Relaxed structures from a DFT study of interstitial H in amorphous In-Zn oxide (In:Zn = 1:3)

They can include metastable forms and reference structures, such as a clean host or a free molecule. Learned potentials proposed many of the starting structures, and made any amorphous part.

A periodic cell (HIn18O81Zn54, charge +1), relaxed in HSE06:
154
Lattice="12.4634 0 0 0 12.4634 0 0 0 12.4634" pbc="T T T"
O 10.538 3.358 0.139
O 10.548 6.886 0.162
Zn 7.59 10.886 0.175
O 3.363 3.677 0.286
Zn 7.765 7.58 0.452
Zn 4.306 2.019 0.832
Zn 4.076 5.434 0.796
Zn 11.127 5.045 0.864
In 10.555 9.011 0.932
Zn 7.218 4.587 0.951
O 6.176 11.881 0.971
O 0.766 1.881 1.054
Zn 2.955 8.216 1.136
Zn 1.607 3.799 1.178
O 4.943 8.792 1.221
Zn 0.79 10.4 1.214
Zn 9.107 2.712 1.326
O 0.139 8.415 1.306
Zn 10.041 12.06 1.252
In 4.352 10.995 1.386
O 3.252 0.437 1.495
O 8.952 10.339 1.489
O 2.628 6.416 1.631
O 5.736 2.549 1.94
O 5.735 5.576 1.888
O 2.513 9.968 1.895
Zn 6.756 0.924 2.006
O 8.797 0.961 2.034
O 11.607 11.047 1.966
O 8.686 4.405 2.189
O 7.811 7.553 2.334
O 11.357 5.714 2.701
In 5.753 7.575 2.814
O 10.196 8.254 2.932
Zn 0.329 1.633 2.954
In 9.288 6.17 3.041
O 1.259 3.427 3.127
Zn 5.474 4.064 3.099
In 12.178 7.745 3.395
Zn 3 0.45 3.481
Zn 2.917 6.444 3.549
In 8.569 9.469 3.515
O 4.133 11.297 3.636
O 11.078 1.099 3.879
Zn 0.156 4.809 3.869
O 6.508 9.518 3.889
O 6.766 0.578 4.015
O 3.894 8.144 3.974
In 11.641 11.407 4.02
In 8.881 0.674 4.138
O 3.894 4.869 4.08
In 2.666 9.845 4.058
O 1.138 0.212 4.157
O 0.525 9.599 4.196
O 1.17 6.489 4.351
O 9.471 11.165 4.424
Zn 5.906 11.324 4.441
Zn 2.666 3.464 4.473
O 3.622 1.745 4.809
O 6.141 6.841 4.849
Zn 5.628 1.849 4.942
O 6.212 3.705 4.892
O 8.803 5.551 5.019
O 11.322 7.248 5.333
Zn 5.403 8.646 5.31
O 11.721 4.036 5.437
Zn 10.956 2.242 5.473
Zn 8.008 3.813 5.499
Zn 5.137 5.318 5.513
O 9.026 2.135 5.653
Zn 10.577 5.502 5.79
O 8.646 8.705 5.811
Zn 7.718 6.951 5.971
Zn 0.671 0.464 6.062
Zn 0.674 7.015 6.183
Zn 0.521 9.883 6.214
O 2.477 10.018 6.219
O 11.85 11.44 6.178
O 6.293 11.202 6.34
O 2.148 3.619 6.4
O 5.37 1.732 6.931
In 8.112 10.446 6.922
In 3.231 1.873 6.964
Zn 0.278 3.538 7.036
O 12.005 1.737 7.117
In 10.351 8.158 7.053
O 4.923 8.512 7.107
O 4.768 5.277 7.442
Zn 3.027 8.487 7.407
O 12.378 8.525 7.377
O 2.046 6.832 7.548
O 1.877 0.45 7.645
O 7.744 3.627 7.579
O 10.334 6.112 7.61
Zn 8.672 1.872 7.739
Zn 5.636 12.448 7.658
O 8.786 12.392 7.723
Zn 10.719 11.665 7.777
O 7.434 6.62 7.895
Zn 2.604 11.135 7.93
In 5.705 3.477 8.129
In 2.674 4.901 8.096
O 9.858 9.899 8.108
Zn 5.581 6.963 8.168
Zn 8.689 5.19 8.344
Zn 5.351 9.722 8.605
O 3.641 3.004 8.665
O 0.519 4.404 8.719
O 4.358 11.416 8.704
O 7.216 10.149 8.876
Zn 0.323 1.209 8.959
Zn 0.797 8.169 9.042
O 2.112 9.582 9.042
Zn 11.503 5.62 9.117
H 8.324 7.4 9.061
Zn 7.62 12.049 9.375
O 11.494 12.278 9.447
O 6.165 0.771 9.677
O 9.066 7.661 9.665
O 4.77 8.053 9.668
O 8.881 1.97 9.771
O 9.825 4.879 9.928
O 5.81 3.768 10.209
O 2.79 5.048 10.21
O 12.394 6.978 10.173
In 9.006 9.641 10.162
Zn 9.884 0.522 10.511
Zn 4.652 12.26 10.518
Zn 1.042 4.111 10.633
Zn 3.341 6.826 10.626
O 0.79 2.062 10.696
Zn 6.973 2.16 10.735
Zn 3.811 3.264 10.678
Zn 2.463 9.959 10.923
Zn 9.313 3.441 11.042
Zn 6.2 5.412 11.019
O 8.562 11.548 10.985
Zn 9.524 6.415 11.077
Zn 11.819 11.264 11.137
O 3.783 1.33 11.377
O 10.76 9.674 11.423
In 5.335 8.685 11.598
O 4.243 10.578 11.59
O 2.267 8.107 11.682
O 4.891 6.536 11.814
O 7.382 9.065 11.778
O 1.212 11.263 11.854
O 7.761 5.939 11.952
O 10.907 0.333 12.144
In 1.95 0.759 12.21
Zn 11.834 2.032 12.166
In 0.414 7.061 12.168
O 7.752 3.016 12.253
O 0.503 4.939 12.392

A periodic cell (HIn18O81Zn54, charge +1), relaxed in r2SCAN:
154
Lattice="12.4634 0 0 0 12.4634 0 0 0 12.4634" pbc="T T T"
O 10.48 3.42 0.203
Zn 7.608 10.839 0.199
O 3.297 3.654 0.304
O 10.139 6.933 0.289
Zn 8.085 7.257 0.291
Zn 4.299 2.004 0.832
Zn 11.061 5.135 0.829
Zn 4.017 5.412 0.782
Zn 7.047 4.353 1.038
In 10.517 9.011 0.96
O 6.196 11.887 0.965
O 0.682 1.816 1.095
Zn 1.554 3.667 1.223
Zn 3.087 8.272 1.176
O 4.988 8.832 1.24
Zn 0.758 10.35 1.22
O 0.097 8.352 1.312
Zn 10.035 12.064 1.295
Zn 9.135 2.698 1.42
In 4.362 11.018 1.408
O 3.239 0.453 1.527
O 2.501 6.468 1.525
O 8.94 10.371 1.554
O 5.737 2.621 1.903
O 5.609 5.55 1.93
O 2.493 9.978 1.909
Zn 6.774 0.97 1.953
O 11.589 11.006 2.006
O 8.799 0.938 2.092
O 7.809 7.512 2.236
O 8.513 4.289 2.34
O 11.303 5.701 2.693
In 5.793 7.545 2.786
Zn 0.279 1.563 2.999
In 9.203 6.116 3.024
O 10.17 8.255 2.984
O 1.218 3.367 3.16
Zn 5.399 4.058 3.169
Zn 2.973 0.445 3.503
Zn 2.856 6.445 3.51
In 12.131 7.727 3.45
In 8.534 9.43 3.548
O 4.108 11.288 3.662
Zn 0.11 4.776 3.85
O 11.044 1.034 3.936
O 3.854 8.117 3.919
O 6.47 9.485 3.906
O 6.702 0.581 3.982
O 3.819 4.887 4.109
In 2.626 9.841 4.097
In 11.598 11.35 4.084
O 1.128 0.165 4.196
In 8.822 0.659 4.193
O 0.488 9.568 4.268
O 1.133 6.442 4.361
Zn 5.881 11.311 4.449
Zn 2.627 3.448 4.5
O 9.37 11.131 4.589
O 3.599 1.735 4.824
O 6.151 3.701 4.945
O 6.127 6.812 4.864
Zn 5.606 1.827 4.967
O 8.784 5.55 5.046
Zn 5.351 8.602 5.305
O 11.706 4.003 5.435
O 11.323 7.254 5.419
Zn 10.918 2.215 5.509
Zn 7.973 3.825 5.501
Zn 5.082 5.327 5.55
O 8.988 2.153 5.677
Zn 10.565 5.489 5.781
O 8.635 8.653 5.856
Zn 7.695 6.928 6.011
Zn 0.665 0.433 6.093
Zn 0.635 6.974 6.244
O 11.848 11.41 6.232
Zn 0.461 9.807 6.314
O 2.427 9.967 6.275
O 6.287 11.203 6.34
O 2.15 3.599 6.419
In 8.177 10.508 6.835
O 5.358 1.711 6.949
In 3.212 1.83 6.995
Zn 0.285 3.509 7.015
O 11.987 1.714 7.139
O 4.88 8.461 7.11
In 10.29 8.112 7.202
O 4.779 5.274 7.49
Zn 2.985 8.443 7.478
O 12.329 8.479 7.533
O 7.738 3.666 7.602
O 10.389 5.996 7.636
O 1.996 6.789 7.601
O 8.779 0 7.733
O 1.842 0.417 7.704
Zn 5.625 12.422 7.677
Zn 8.668 1.931 7.806
Zn 10.717 11.741 7.815
O 7.488 6.606 7.957
Zn 2.558 11.09 7.976
In 2.691 4.877 8.129
O 9.865 9.988 8.094
In 5.709 3.442 8.172
Zn 5.633 6.953 8.2
Zn 8.731 5.15 8.445
Zn 5.369 9.714 8.562
O 3.614 2.978 8.707
O 4.328 11.38 8.711
O 0.585 4.29 8.754
O 7.221 10.162 8.845
Zn 0.302 1.226 8.997
H 8.448 7.365 9.032
Zn 11.586 5.446 9.077
O 2.072 9.515 9.097
Zn 0.693 8.144 9.226
Zn 7.621 12.062 9.345
O 9.272 7.744 9.467
O 11.44 12.342 9.506
O 6.136 0.757 9.659
O 4.843 8.059 9.685
O 8.863 2.108 9.82
O 9.905 4.983 10.032
In 8.964 9.687 10.148
O 5.77 3.673 10.27
O 2.781 5.078 10.268
O 12.281 6.92 10.409
Zn 4.66 12.231 10.536
Zn 9.818 0.65 10.589
Zn 3.448 6.852 10.557
Zn 3.799 3.212 10.702
Zn 1.085 4.052 10.695
O 0.763 2.052 10.756
Zn 6.998 2.078 10.769
Zn 10.237 6.772 10.851
Zn 2.502 9.981 10.942
O 8.517 11.595 11.006
Zn 6.148 5.324 11.08
Zn 11.758 11.271 11.149
Zn 9.076 3.758 11.23
O 3.76 1.294 11.403
O 10.73 9.649 11.415
In 5.457 8.663 11.634
O 4.282 10.568 11.608
O 2.403 8.128 11.681
O 7.528 8.939 11.79
O 4.903 6.531 11.851
O 1.176 11.22 11.864
O 7.759 5.538 11.985
O 10.878 0.341 12.184
In 1.902 0.725 12.236
Zn 11.752 2.08 12.192
O 7.729 2.786 12.366
In 0.827 6.924 12.39
O 0.472 4.855 12.453

A periodic cell (HIn18O81Zn54, charge +1), relaxed in HSE06:
154
Lattice="12.4634 0 0 0 12.4634 0 0 0 12.4634" pbc="T T T"
O 10.514 3.378 0.175
Zn 7.595 10.85 0.218
O 3.314 3.656 0.318
O 10.052 6.91 0.359
Zn 7.971 7.49 0.49
Zn 11.06 5.118 0.831
Zn 4.026 5.415 0.802
Zn 4.295 2.01 0.853
In 10.545 8.975 0.938
Zn 7.164 4.551 0.956
O 6.19 11.876 1.002
O 0.732 1.823 1.091
Zn 1.56 3.702 1.215
Zn 3.081 8.259 1.181
Zn 0.78 10.351 1.223
O 0.108 8.338 1.293
O 4.992 8.81 1.26
Zn 10.045 12.039 1.287
Zn 9.091 2.716 1.369
In 4.365 11.007 1.416
O 3.247 0.432 1.524
O 2.509 6.459 1.536
O 8.963 10.332 1.53
O 5.729 2.553 1.947
O 5.666 5.57 1.907
O 2.511 9.972 1.918
Zn 6.767 0.932 2.021
O 11.621 11.021 1.996
O 8.806 0.955 2.071
O 8.597 4.378 2.243
O 7.8 7.545 2.397
O 11.337 5.704 2.691
In 5.767 7.555 2.836
Zn 0.306 1.583 2.998
In 9.273 6.152 3.036
O 10.2 8.26 2.98
Zn 5.46 4.056 3.122
O 1.223 3.387 3.161
In 12.158 7.729 3.429
Zn 2.987 0.436 3.511
Zn 2.863 6.432 3.507
In 8.557 9.448 3.543
O 4.123 11.284 3.67
O 11.069 1.061 3.932
Zn 0.11 4.781 3.874
O 3.859 8.116 3.935
O 6.494 9.506 3.939
O 6.75 0.572 4.035
O 3.849 4.872 4.066
In 2.648 9.839 4.087
In 11.625 11.365 4.057
O 1.133 0.173 4.195
In 8.869 0.654 4.171
O 0.516 9.568 4.237
O 1.143 6.455 4.351
Zn 2.637 3.459 4.499
O 9.452 11.144 4.469
Zn 5.901 11.315 4.477
O 3.605 1.744 4.828
O 6.179 3.701 4.92
O 6.11 6.824 4.88
Zn 5.613 1.836 4.967
O 8.806 5.537 5.037
Zn 5.363 8.624 5.324
O 11.336 7.241 5.39
Zn 10.938 2.228 5.509
Zn 7.988 3.808 5.51
O 11.699 4.024 5.462
Zn 5.086 5.308 5.523
O 9.006 2.128 5.674
Zn 10.566 5.499 5.832
O 8.646 8.682 5.851
Zn 7.711 6.935 5.97
Zn 0.649 0.436 6.095
Zn 0.666 6.978 6.22
O 11.843 11.402 6.216
Zn 0.498 9.834 6.267
O 2.456 9.99 6.251
O 2.121 3.604 6.423
O 6.286 11.198 6.378
In 8.108 10.43 6.943
O 5.343 1.718 6.955
In 3.204 1.858 6.982
O 11.997 1.728 7.147
Zn 0.249 3.541 7.072
In 10.339 8.136 7.111
O 4.888 8.492 7.124
O 4.757 5.259 7.462
O 2.046 6.793 7.549
Zn 2.99 8.463 7.455
O 12.368 8.495 7.474
O 7.735 3.614 7.604
O 1.863 0.429 7.676
O 10.371 6.089 7.67
Zn 5.62 12.437 7.694
O 8.779 12.38 7.745
Zn 8.658 1.857 7.76
Zn 10.708 11.647 7.812
O 7.453 6.594 7.898
Zn 2.59 11.113 7.954
In 5.691 3.459 8.142
In 2.658 4.88 8.124
O 9.845 9.889 8.144
Zn 5.6 6.947 8.153
Zn 8.712 5.162 8.361
Zn 5.347 9.706 8.617
O 3.608 2.99 8.685
O 4.34 11.391 8.733
O 0.505 4.408 8.757
O 7.209 10.126 8.902
Zn 0.309 1.196 8.989
H 8.332 7.387 9.047
O 2.099 9.554 9.08
Zn 11.529 5.66 9.223
Zn 0.72 8.193 9.181
Zn 7.618 12.025 9.394
O 11.483 12.269 9.478
O 6.155 0.746 9.684
O 9.076 7.641 9.656
O 4.84 8.027 9.691
O 8.87 1.953 9.794
O 9.839 4.856 9.967
O 5.77 3.717 10.226
O 2.777 5.054 10.248
In 8.989 9.616 10.204
O 12.454 6.954 10.379
Zn 9.867 0.502 10.546
Zn 3.405 6.84 10.562
Zn 4.661 12.238 10.55
O 0.773 2.052 10.735
Zn 3.784 3.226 10.69
Zn 1.031 4.085 10.657
Zn 6.962 2.128 10.754
Zn 2.515 9.982 10.939
Zn 6.114 5.373 11.022
O 8.542 11.534 11.015
Zn 9.286 3.418 11.075
Zn 9.421 6.371 11.077
Zn 11.811 11.251 11.165
O 3.768 1.308 11.403
O 10.748 9.669 11.44
In 5.404 8.643 11.642
O 4.295 10.561 11.62
O 2.425 8.146 11.702
O 4.854 6.523 11.85
O 7.441 9.008 11.838
O 7.663 5.864 11.939
O 1.215 11.238 11.87
O 10.898 0.324 12.175
In 1.933 0.733 12.239
Zn 11.801 2.034 12.205
O 7.737 2.96 12.282
In 0.805 6.946 12.334
O 0.462 4.878 12.446

A periodic cell (HIn18O81Zn54, charge -1), relaxed in r2SCAN:
154
Lattice="12.4634 0 0 0 12.4634 0 0 0 12.4634" pbc="T T T"
Zn 7.533 10.924 0.012
O 10.474 3.406 0.081
O 10.528 6.95 0.157
O 3.313 3.674 0.311
Zn 7.66 7.76 0.408
Zn 4.352 2.038 0.799
Zn 7.156 4.755 0.81
Zn 11.092 5.048 0.843
Zn 3.985 5.463 0.762
In 10.565 9.069 0.935
O 6.165 11.841 0.997
O 0.683 2.003 1.112
Zn 2.875 8.183 1.193
O 4.841 8.794 1.181
Zn 10.015 12.099 1.214
Zn 9.021 2.773 1.282
Zn 1.599 3.899 1.276
O 0.118 8.461 1.388
O 8.929 10.376 1.384
Zn 0.751 10.465 1.36
In 4.309 10.974 1.401
O 3.287 0.49 1.575
O 2.542 6.376 1.706
O 5.649 5.615 1.842
O 5.775 2.57 1.884
Zn 6.718 0.915 1.986
O 8.767 1 1.983
O 2.472 9.953 1.974
O 11.523 11.078 2.044
O 8.613 4.481 2.088
O 7.79 7.56 2.27
O 11.36 5.689 2.681
In 5.701 7.616 2.791
O 10.184 8.285 2.927
Zn 0.343 1.69 3.008
Zn 5.455 4.061 3.042
In 9.289 6.204 2.956
O 1.357 3.409 3.233
In 12.175 7.767 3.414
In 8.539 9.495 3.444
Zn 3.048 0.485 3.556
Zn 2.928 6.39 3.628
O 6.475 9.518 3.651
O 4.076 11.265 3.669
O 11.05 1.127 3.878
Zn 0.199 4.8 3.861
O 6.749 0.584 4.003
O 3.877 8.129 4.042
In 8.859 0.753 4.095
O 3.865 4.771 4.107
In 11.643 11.46 4.08
O 1.145 0.267 4.179
In 2.641 9.809 4.169
O 1.137 6.494 4.295
O 0.502 9.631 4.274
Zn 5.9 11.33 4.278
O 9.345 11.21 4.536
Zn 2.733 3.309 4.7
O 6.256 3.72 4.802
O 6.106 6.894 4.842
O 8.843 5.589 4.948
O 3.737 1.583 5.003
Zn 5.722 1.853 5.104
O 11.746 4.04 5.445
O 11.327 7.28 5.355
Zn 5.481 8.77 5.356
Zn 10.91 2.279 5.478
Zn 8.006 3.905 5.501
Zn 5.162 5.29 5.468
O 8.979 2.203 5.614
O 8.732 8.735 5.706
Zn 10.59 5.506 5.777
Zn 7.77 7.029 5.798
Zn 0.739 0.566 6.077
O 6.223 10.681 6.055
Zn 0.616 6.904 6.193
O 11.897 11.481 6.18
Zn 0.436 9.843 6.31
O 2.398 9.881 6.433
O 2.124 3.261 6.533
In 8.239 10.61 6.646
O 5.692 1.715 7.046
O 11.837 1.661 7.125
Zn 0.26 3.435 7.065
O 2.202 6.459 7.061
In 10.347 8.172 7.095
O 4.833 8.56 7.183
In 3.621 1.344 7.298
O 4.795 5.173 7.387
Zn 2.954 8.186 7.396
O 12.437 8.414 7.48
O 8.736 0.016 7.635
O 7.808 3.792 7.556
O 10.361 6.124 7.598
O 1.752 0.459 7.727
Zn 8.539 1.952 7.716
O 7.456 6.782 7.697
Zn 10.726 11.989 7.669
Zn 5.326 10.429 7.78
Zn 5.484 6.891 7.936
O 9.991 10.074 7.945
In 2.685 4.676 8.031
Zn 2.338 11.06 8.125
In 5.782 3.452 8.197
Zn 8.663 5.385 8.348
O 4.125 11.753 8.489
O 7.159 10.176 8.565
O 3.736 2.87 8.745
O 0.411 4.326 8.748
Zn 0.344 1.234 8.986
Zn 11.509 5.662 9.133
Zn 7.432 8.299 9.094
H 2.885 7.936 9.186
Zn 7.476 12.022 9.238
Zn 0.567 8.541 9.313
O 1.286 10.273 9.521
O 11.388 12.385 9.457
O 8.823 2.078 9.735
O 9.246 7.951 9.659
O 5.793 7.54 9.767
O 6.224 0.702 10.031
O 9.762 5.066 9.956
In 9.628 9.908 10.05
O 2.712 4.973 10.154
O 0.007 6.985 10.174
O 5.806 3.93 10.263
Zn 4.568 12.289 10.395
Zn 9.798 0.645 10.51
Zn 2.959 6.857 10.506
O 0.756 2.064 10.744
Zn 3.84 3.322 10.711
Zn 0.992 4.097 10.65
Zn 6.006 5.797 10.771
O 8.606 11.525 10.834
Zn 6.885 2.217 10.854
Zn 9.239 3.567 10.973
Zn 9.409 6.622 11.061
Zn 2.3 10.089 11.146
Zn 12.051 11.457 11.067
O 3.782 1.359 11.402
In 5.178 8.667 11.506
O 11.144 9.758 11.472
O 4.17 10.574 11.491
O 4.487 6.62 11.745
O 7.212 9.161 11.709
O 2.126 8.21 11.781
O 7.613 6.122 11.873
O 10.861 0.375 12.12
O 1.21 11.445 12.148
Zn 11.777 2.076 12.182
O 7.738 3.143 12.239
In 0.326 7.1 12.222
In 1.962 0.922 12.321
O 0.481 4.96 12.414

A periodic cell (HIn18O81Zn54, charge -1), relaxed in HSE06:
154
Lattice="12.4634 0 0 0 12.4634 0 0 0 12.4634" pbc="T T T"
Zn 7.529 10.904 0.014
O 10.482 3.412 0.068
O 10.523 6.963 0.158
O 3.315 3.677 0.312
Zn 7.626 7.752 0.421
Zn 4.332 2.047 0.815
Zn 7.173 4.755 0.817
Zn 11.092 5.053 0.845
Zn 3.998 5.461 0.777
In 10.563 9.067 0.946
O 6.16 11.821 1.016
O 0.698 2.007 1.11
Zn 2.866 8.17 1.192
O 4.832 8.78 1.197
Zn 10.02 12.101 1.225
Zn 9.022 2.776 1.264
Zn 1.603 3.921 1.273
O 0.107 8.454 1.387
O 8.94 10.367 1.381
Zn 0.749 10.46 1.36
In 4.306 10.967 1.405
O 3.289 0.485 1.582
O 2.559 6.365 1.721
O 5.768 2.554 1.895
O 5.66 5.618 1.856
Zn 6.721 0.905 1.996
O 8.771 1.008 1.996
O 2.476 9.951 1.967
O 8.639 4.49 2.079
O 11.531 11.091 2.057
O 7.792 7.553 2.279
O 11.343 5.698 2.685
In 5.711 7.619 2.801
O 10.179 8.289 2.927
Zn 0.35 1.703 3.009
Zn 5.462 4.054 3.046
In 9.284 6.207 2.96
O 1.347 3.425 3.236
In 12.167 7.768 3.405
In 8.552 9.506 3.441
Zn 3.061 0.474 3.585
Zn 2.924 6.378 3.634
O 6.499 9.516 3.639
O 4.077 11.251 3.668
O 11.053 1.131 3.884
Zn 0.177 4.802 3.873
O 6.758 0.578 4.014
O 3.878 8.129 4.046
In 8.864 0.744 4.094
O 3.869 4.763 4.112
In 2.645 9.799 4.147
In 11.654 11.482 4.08
O 1.151 0.284 4.178
O 1.127 6.502 4.283
O 0.513 9.634 4.251
Zn 5.912 11.32 4.264
O 9.358 11.213 4.515
Zn 2.731 3.308 4.714
O 6.255 3.717 4.812
O 6.109 6.911 4.848
O 8.826 5.598 4.942
O 3.743 1.573 5.057
Zn 5.734 1.848 5.122
O 11.322 7.284 5.334
O 11.7 4.053 5.447
Zn 5.481 8.776 5.351
Zn 10.899 2.276 5.487
Zn 8.009 3.9 5.499
Zn 5.169 5.298 5.456
O 8.969 2.188 5.607
O 8.742 8.752 5.711
Zn 10.564 5.529 5.779
Zn 7.773 7.043 5.811
O 6.234 10.67 6.042
Zn 0.755 0.582 6.082
Zn 0.621 6.906 6.17
O 11.906 11.49 6.169
Zn 0.459 9.861 6.28
O 2.414 9.902 6.404
O 2.069 3.34 6.512
In 8.23 10.596 6.666
O 5.75 1.714 7.072
O 11.85 1.667 7.122
Zn 0.226 3.463 7.069
O 2.189 6.467 7.079
In 10.376 8.196 7.05
O 4.825 8.565 7.181
In 3.699 1.277 7.337
Zn 2.955 8.19 7.335
O 4.792 5.19 7.376
O 12.456 8.424 7.437
O 7.809 3.802 7.553
O 10.348 6.173 7.594
O 8.741 12.455 7.634
O 1.786 0.476 7.719
Zn 8.5 1.933 7.708
O 7.448 6.806 7.709
Zn 10.733 11.973 7.669
Zn 5.328 10.424 7.764
Zn 5.486 6.906 7.94
In 2.683 4.673 8.008
O 9.999 10.052 7.952
Zn 2.352 11.074 8.115
In 5.781 3.486 8.164
Zn 8.657 5.407 8.34
O 4.146 11.771 8.479
O 7.146 10.171 8.552
O 3.752 2.867 8.692
O 0.368 4.333 8.761
Zn 0.353 1.229 8.982
Zn 11.484 5.682 9.134
Zn 7.414 8.314 9.14
H 2.813 7.922 9.185
Zn 0.69 8.482 9.241
Zn 7.49 11.986 9.261
O 1.333 10.248 9.495
O 11.4 12.372 9.458
O 8.814 2.061 9.731
O 9.207 7.97 9.73
O 5.76 7.545 9.777
O 9.741 5.072 9.951
O 6.251 0.643 10.103
O 2.71 4.943 10.122
In 9.703 9.89 10.051
O 5.805 3.925 10.231
O 12.454 7.008 10.162
Zn 4.577 12.272 10.426
Zn 9.793 0.619 10.495
Zn 2.936 6.822 10.518
Zn 0.978 4.099 10.642
O 0.76 2.058 10.748
Zn 3.84 3.3 10.678
Zn 6.892 2.224 10.824
Zn 5.991 5.796 10.771
O 8.64 11.474 10.827
Zn 9.245 3.556 10.96
Zn 9.385 6.606 11.079
Zn 12.034 11.488 11.111
Zn 2.279 10.079 11.15
O 3.766 1.359 11.397
In 5.148 8.654 11.524
O 11.163 9.772 11.508
O 4.155 10.554 11.501
O 4.47 6.613 11.745
O 7.155 9.15 11.736
O 2.108 8.194 11.787
O 7.588 6.122 11.88
O 10.844 0.394 12.124
Zn 11.787 2.079 12.19
O 7.739 3.144 12.229
In 0.288 7.124 12.196
O 1.215 11.459 12.15
In 1.967 0.925 12.331
O 0.477 4.99 12.409

A periodic cell (HIn18O81Zn54, charge -1), relaxed in r2SCAN:
154
Lattice="12.4634 0 0 0 12.4634 0 0 0 12.4634" pbc="T T T"
O 10.435 3.433 0.055
O 10.48 6.971 0.166
O 3.295 3.702 0.279
Zn 7.636 7.789 0.372
Zn 4.299 2.055 0.769
Zn 7.155 4.8 0.789
Zn 3.969 5.474 0.775
Zn 11.055 5.055 0.865
O 6.128 11.854 0.946
In 10.532 9.091 0.964
O 0.68 1.965 1.089
Zn 2.838 8.218 1.2
O 4.814 8.827 1.155
Zn 0.743 10.43 1.237
Zn 9.994 12.119 1.223
Zn 8.987 2.786 1.26
Zn 1.586 3.872 1.262
O 0.075 8.461 1.415
O 8.9 10.406 1.393
In 4.265 10.991 1.36
O 3.248 0.498 1.548
O 2.554 6.407 1.727
O 5.652 5.629 1.83
O 5.702 2.548 1.897
Zn 6.683 0.917 1.955
O 8.733 1.02 1.963
O 8.631 4.517 2.047
O 2.438 9.99 1.979
O 11.537 11.1 2.003
O 7.773 7.597 2.234
O 11.356 5.721 2.695
In 5.681 7.642 2.749
In 9.27 6.243 2.935
Zn 0.33 1.689 2.986
Zn 5.441 4.069 3.016
O 10.162 8.306 2.952
O 1.341 3.412 3.212
In 12.163 7.777 3.434
In 8.52 9.518 3.454
Zn 3.051 0.524 3.555
Zn 2.925 6.425 3.628
O 6.455 9.542 3.636
O 4.068 11.306 3.646
O 11.037 1.129 3.854
Zn 0.191 4.797 3.873
O 6.731 0.612 3.975
O 3.849 8.176 4.049
In 8.841 0.762 4.069
O 3.863 4.797 4.077
In 11.652 11.469 4.055
O 1.152 0.287 4.167
In 2.617 9.87 4.156
O 1.142 6.493 4.347
O 0.488 9.64 4.301
Zn 5.885 11.362 4.257
O 9.343 11.228 4.52
Zn 2.736 3.334 4.677
O 6.247 3.743 4.783
O 6.106 6.92 4.79
O 8.818 5.629 4.92
O 3.727 1.608 5.061
Zn 5.727 1.878 5.093
Zn 5.485 8.805 5.297
O 11.655 4.046 5.403
Zn 5.171 5.326 5.421
O 11.323 7.325 5.385
Zn 10.877 2.262 5.469
Zn 8.011 3.932 5.457
O 8.943 2.211 5.585
O 8.734 8.76 5.72
Zn 10.563 5.553 5.753
Zn 7.755 7.071 5.779
O 6.247 10.764 6.037
Zn 0.759 0.591 6.066
Zn 0.616 6.969 6.182
O 11.891 11.531 6.163
Zn 0.426 9.898 6.341
O 2.007 3.558 6.421
O 2.392 10.024 6.433
In 8.251 10.643 6.638
O 5.796 1.737 7.05
Zn 0.193 3.484 7.022
O 11.835 1.676 7.111
O 4.888 8.6 7.116
In 10.336 8.187 7.164
In 3.757 1.239 7.343
O 4.726 5.244 7.333
O 2.002 6.663 7.427
Zn 3.02 8.378 7.407
O 7.772 3.832 7.509
O 12.405 8.517 7.539
O 8.731 0.046 7.638
O 10.341 6.116 7.591
O 1.785 0.543 7.706
Zn 8.412 1.958 7.675
O 7.43 6.815 7.674
Zn 5.352 10.454 7.748
Zn 10.729 12.048 7.663
Zn 5.465 6.931 7.921
O 9.989 10.127 7.933
In 2.647 4.713 8.018
In 5.749 3.534 8.138
Zn 2.326 11.138 8.162
Zn 8.612 5.412 8.316
O 4.148 11.784 8.453
O 7.155 10.191 8.553
O 3.722 2.89 8.654
O 0.364 4.247 8.772
Zn 0.341 1.301 8.971
Zn 0.956 7.76 8.981
Zn 11.405 5.51 9.14
Zn 7.42 8.326 9.104
Zn 7.475 12.025 9.241
O 2.764 8.438 9.383
H 1.408 10.682 9.427
O 11.402 12.408 9.471
O 9.256 7.979 9.613
O 8.748 2.096 9.718
O 5.78 7.541 9.751
O 9.652 5.065 9.944
O 6.202 0.674 10.049
In 9.676 9.929 10.028
O 2.701 4.997 10.134
O 5.771 3.947 10.218
O 12.354 6.823 10.202
Zn 4.567 12.256 10.44
Zn 9.765 0.682 10.473
Zn 2.964 6.863 10.603
O 0.752 2.079 10.749
Zn 3.81 3.319 10.663
Zn 0.97 4.141 10.675
Zn 6.835 2.232 10.823
Zn 5.996 5.808 10.76
Zn 2.276 9.916 10.799
O 8.622 11.531 10.82
Zn 9.165 3.572 10.973
Zn 9.409 6.654 11.033
Zn 11.937 11.551 11.184
O 3.748 1.373 11.365
O 4.089 10.568 11.441
In 5.143 8.701 11.462
O 11.115 9.8 11.518
O 7.183 9.185 11.67
O 7.606 6.148 11.844
O 4.51 6.64 11.774
O 2.025 8.208 11.855
O 1.225 11.359 11.989
O 10.798 0.454 12.128
Zn 11.773 2.136 12.172
O 7.67 3.153 12.241
In 0.255 7.109 12.221
In 1.931 0.86 12.271
O 0.455 4.955 12.452
Zn 7.522 10.94 12.451
